Relaxed structures: HfZrV6Ge4

Biaxial strain was applied to HfZrV6Ge4 in the (001) plane. Positive strain is tensile. Indices refer to the conventional cell of the ordered crystal (Amm2). On the tetragonal axes of the simpler crystal in which Hf and Zr aren't told apart, (001) is of the type {001}. The atoms and the rest of the lattice relaxed, so that the only stress is the imposed one.

HfZrV6Ge4 (Amm2), relaxed in HSE06:
{"group": "Amm2", "cell": {"a": 5.097, "b": 5.09, "c": 14.054}, "sites": [["Ge", "2a", 0, 0, 0.1852], ["Ge", "2a", 0, 0, 0.4475], ["Ge", "2b", 0.5, 0, 0.686], ["Ge", "2b", 0.5, 0, 0.9473], ["Hf", "2a", 0, 0, 0.9983], ["V", "2a", 0, 0, 0.6451], ["V", "2b", 0.5, 0, 0.1451], ["V", "8f", 0.2492, 0.2498, 0.8158], ["Zr", "2b", 0.5, 0, 0.4991]]}

HfZrV6Ge4 (Amm2), -2.4% biaxial strain in the (001) plane, relaxed in r2SCAN:
{"group": "Amm2", "cell": {"a": 5.0, "b": 4.996, "c": 14.312}, "sites": [["Ge", "2a", 0, 0, 0.1856], ["Ge", "2a", 0, 0, 0.4466], ["Ge", "2b", 0.5, 0, 0.6866], ["Ge", "2b", 0.5, 0, 0.9465], ["Hf", "2a", 0, 0, 0.0012], ["V", "2a", 0, 0, 0.6419], ["V", "2b", 0.5, 0, 0.142], ["V", "8f", 0.2493, 0.2499, 0.8161], ["Zr", "2b", 0.5, 0, 0.5021]]}

HfZrV6Ge4 (Amm2), -2.4% biaxial strain in the (001) plane, relaxed in PBEsol:
{"group": "Amm2", "cell": {"a": 4.958, "b": 4.959, "c": 14.254}, "sites": [["Ge", "2a", 0, 0, 0.5533], ["Ge", "2a", 0, 0, 0.8141], ["Ge", "2b", 0.5, 0, 0.0534], ["Ge", "2b", 0.5, 0, 0.3132], ["Hf", "2a", 0, 0, 0.9982], ["V", "2a", 0, 0, 0.3593], ["V", "2b", 0.5, 0, 0.8592], ["V", "8f", 0.2494, 0.2499, 0.1837], ["Zr", "2b", 0.5, 0, 0.4976]]}

HfZrV6Ge4 (Amm2), -2.4% biaxial strain in the (001) plane, relaxed in HSE06:
{"group": "Amm2", "cell": {"a": 4.976, "b": 4.968, "c": 14.299}, "sites": [["Ge", "2a", 0, 0, 0.186], ["Ge", "2a", 0, 0, 0.4458], ["Ge", "2b", 0.5, 0, 0.6866], ["Ge", "2b", 0.5, 0, 0.9457], ["Hf", "2a", 0, 0, 0.0029], ["V", "2a", 0, 0, 0.6412], ["V", "2b", 0.5, 0, 0.1412], ["V", "8f", 0.2493, 0.2499, 0.816], ["Zr", "2b", 0.5, 0, 0.5033]]}

HfZrV6Ge4 (Amm2), -1.2% biaxial strain in the (001) plane, relaxed in r2SCAN:
{"group": "Amm2", "cell": {"a": 5.062, "b": 5.057, "c": 14.179}, "sites": [["Ge", "2a", 0, 0, 0.1851], ["Ge", "2a", 0, 0, 0.4476], ["Ge", "2b", 0.5, 0, 0.6863], ["Ge", "2b", 0.5, 0, 0.9474], ["Hf", "2a", 0, 0, 0.9988], ["V", "2a", 0, 0, 0.644], ["V", "2b", 0.5, 0, 0.1441], ["V", "8f", 0.2493, 0.2499, 0.816], ["Zr", "2b", 0.5, 0, 0.4998]]}

HfZrV6Ge4 (Amm2), -1.2% biaxial strain in the (001) plane, relaxed in PBEsol:
{"group": "Amm2", "cell": {"a": 5.019, "b": 5.02, "c": 14.111}, "sites": [["Ge", "2a", 0, 0, 0.5523], ["Ge", "2a", 0, 0, 0.8145], ["Ge", "2b", 0.5, 0, 0.0525], ["Ge", "2b", 0.5, 0, 0.3136], ["Hf", "2a", 0, 0, 0.0008], ["V", "2a", 0, 0, 0.3571], ["V", "2b", 0.5, 0, 0.857], ["V", "8f", 0.2493, 0.2499, 0.1838], ["Zr", "2b", 0.5, 0, 0.5]]}

HfZrV6Ge4 (Amm2), -1.2% biaxial strain in the (001) plane, relaxed in HSE06:
{"group": "Amm2", "cell": {"a": 5.037, "b": 5.029, "c": 14.167}, "sites": [["Ge", "2a", 0, 0, 0.1855], ["Ge", "2a", 0, 0, 0.4467], ["Ge", "2b", 0.5, 0, 0.6862], ["Ge", "2b", 0.5, 0, 0.9466], ["Hf", "2a", 0, 0, 0.0004], ["V", "2a", 0, 0, 0.6434], ["V", "2b", 0.5, 0, 0.1434], ["V", "8f", 0.2492, 0.2498, 0.8159], ["Zr", "2b", 0.5, 0, 0.501]]}

HfZrV6Ge4 (Amm2), +1.2% biaxial strain in the (001) plane, relaxed in r2SCAN:
{"group": "Amm2", "cell": {"a": 5.185, "b": 5.18, "c": 13.955}, "sites": [["Ge", "2a", 0, 0, 0.1845], ["Ge", "2a", 0, 0, 0.449], ["Ge", "2b", 0.5, 0, 0.6859], ["Ge", "2b", 0.5, 0, 0.9488], ["Hf", "2a", 0, 0, 0.9945], ["V", "2a", 0, 0, 0.6475], ["V", "2b", 0.5, 0, 0.1476], ["V", "8f", 0.2491, 0.2499, 0.8157], ["Zr", "2b", 0.5, 0, 0.4959]]}

HfZrV6Ge4 (Amm2), +1.2% biaxial strain in the (001) plane, relaxed in PBEsol:
{"group": "Amm2", "cell": {"a": 5.141, "b": 5.142, "c": 13.873}, "sites": [["Ge", "2a", 0, 0, 0.5508], ["Ge", "2a", 0, 0, 0.8151], ["Ge", "2b", 0.5, 0, 0.051], ["Ge", "2b", 0.5, 0, 0.3139], ["Hf", "2a", 0, 0, 0.0053], ["V", "2a", 0, 0, 0.3534], ["V", "2b", 0.5, 0, 0.8533], ["V", "8f", 0.2492, 0.2499, 0.184], ["Zr", "2b", 0.5, 0, 0.5041]]}

HfZrV6Ge4 (Amm2), +1.2% biaxial strain in the (001) plane, relaxed in HSE06:
{"group": "Amm2", "cell": {"a": 5.159, "b": 5.151, "c": 13.947}, "sites": [["Ge", "2a", 0, 0, 0.5518], ["Ge", "2a", 0, 0, 0.8151], ["Ge", "2b", 0.5, 0, 0.052], ["Ge", "2b", 0.5, 0, 0.3141], ["Hf", "2a", 0, 0, 0.0037], ["V", "2a", 0, 0, 0.3533], ["V", "2b", 0.5, 0, 0.8532], ["V", "8f", 0.2489, 0.2497, 0.1843], ["Zr", "2b", 0.5, 0, 0.5027]]}

HfZrV6Ge4 (Amm2), +2.4% biaxial strain in the (001) plane, relaxed in r2SCAN:
{"group": "Amm2", "cell": {"a": 5.246, "b": 5.242, "c": 13.849}, "sites": [["Ge", "2a", 0, 0, 0.1843], ["Ge", "2a", 0, 0, 0.4496], ["Ge", "2b", 0.5, 0, 0.6858], ["Ge", "2b", 0.5, 0, 0.9494], ["Hf", "2a", 0, 0, 0.9926], ["V", "2a", 0, 0, 0.6492], ["V", "2b", 0.5, 0, 0.1494], ["V", "8f", 0.249, 0.2499, 0.8156], ["Zr", "2b", 0.5, 0, 0.4941]]}

HfZrV6Ge4 (Amm2), +2.4% biaxial strain in the (001) plane, relaxed in PBEsol:
{"group": "Amm2", "cell": {"a": 5.202, "b": 5.203, "c": 13.765}, "sites": [["Ge", "2a", 0, 0, 0.5502], ["Ge", "2a", 0, 0, 0.8153], ["Ge", "2b", 0.5, 0, 0.0505], ["Ge", "2b", 0.5, 0, 0.314], ["Hf", "2a", 0, 0, 0.0073], ["V", "2a", 0, 0, 0.3516], ["V", "2b", 0.5, 0, 0.8515], ["V", "8f", 0.2491, 0.2499, 0.1842], ["Zr", "2b", 0.5, 0, 0.506]]}

HfZrV6Ge4 (Amm2), +2.4% biaxial strain in the (001) plane, relaxed in HSE06:
{"group": "Amm2", "cell": {"a": 5.22, "b": 5.213, "c": 13.849}, "sites": [["Ge", "2a", 0, 0, 0.1848], ["Ge", "2a", 0, 0, 0.4488], ["Ge", "2b", 0.5, 0, 0.6858], ["Ge", "2b", 0.5, 0, 0.9486], ["Hf", "2a", 0, 0, 0.9946], ["V", "2a", 0, 0, 0.6481], ["V", "2b", 0.5, 0, 0.1482], ["V", "8f", 0.2487, 0.2496, 0.8156], ["Zr", "2b", 0.5, 0, 0.4957]]}

HfZrV6Ge4 (Amm2), +2.4% biaxial strain in the (001) plane, other dimensions held, relaxed in r2SCAN:
{"group": "Amm2", "cell": {"a": 5.246, "b": 5.242, "c": 14.067}, "sites": [["Ge", "2a", 0, 0, 0.1845], ["Ge", "2a", 0, 0, 0.4487], ["Ge", "2b", 0.5, 0, 0.686], ["Ge", "2b", 0.5, 0, 0.9485], ["Hf", "2a", 0, 0, 0.9937], ["V", "2a", 0, 0, 0.6488], ["V", "2b", 0.5, 0, 0.149], ["V", "8f", 0.249, 0.2498, 0.8156], ["Zr", "2b", 0.5, 0, 0.4952]]}

HfZrV6Ge4 (Amm2), +2.4% biaxial strain in the (001) plane, other dimensions held, relaxed in PBEsol:
{"group": "Amm2", "cell": {"a": 5.202, "b": 5.203, "c": 13.985}, "sites": [["Ge", "2a", 0, 0, 0.5512], ["Ge", "2a", 0, 0, 0.815], ["Ge", "2b", 0.5, 0, 0.0514], ["Ge", "2b", 0.5, 0, 0.3138], ["Hf", "2a", 0, 0, 0.0062], ["V", "2a", 0, 0, 0.3521], ["V", "2b", 0.5, 0, 0.852], ["V", "8f", 0.2491, 0.2498, 0.1841], ["Zr", "2b", 0.5, 0, 0.5049]]}

HfZrV6Ge4 (Amm2), +2.4% biaxial strain in the (001) plane, other dimensions held, relaxed in HSE06:
{"group": "Amm2", "cell": {"a": 5.22, "b": 5.213, "c": 14.051}, "sites": [["Ge", "2a", 0, 0, 0.185], ["Ge", "2a", 0, 0, 0.4479], ["Ge", "2b", 0.5, 0, 0.686], ["Ge", "2b", 0.5, 0, 0.9477], ["Hf", "2a", 0, 0, 0.9956], ["V", "2a", 0, 0, 0.6477], ["V", "2b", 0.5, 0, 0.1479], ["V", "8f", 0.2485, 0.2496, 0.8156], ["Zr", "2b", 0.5, 0, 0.4967]]}
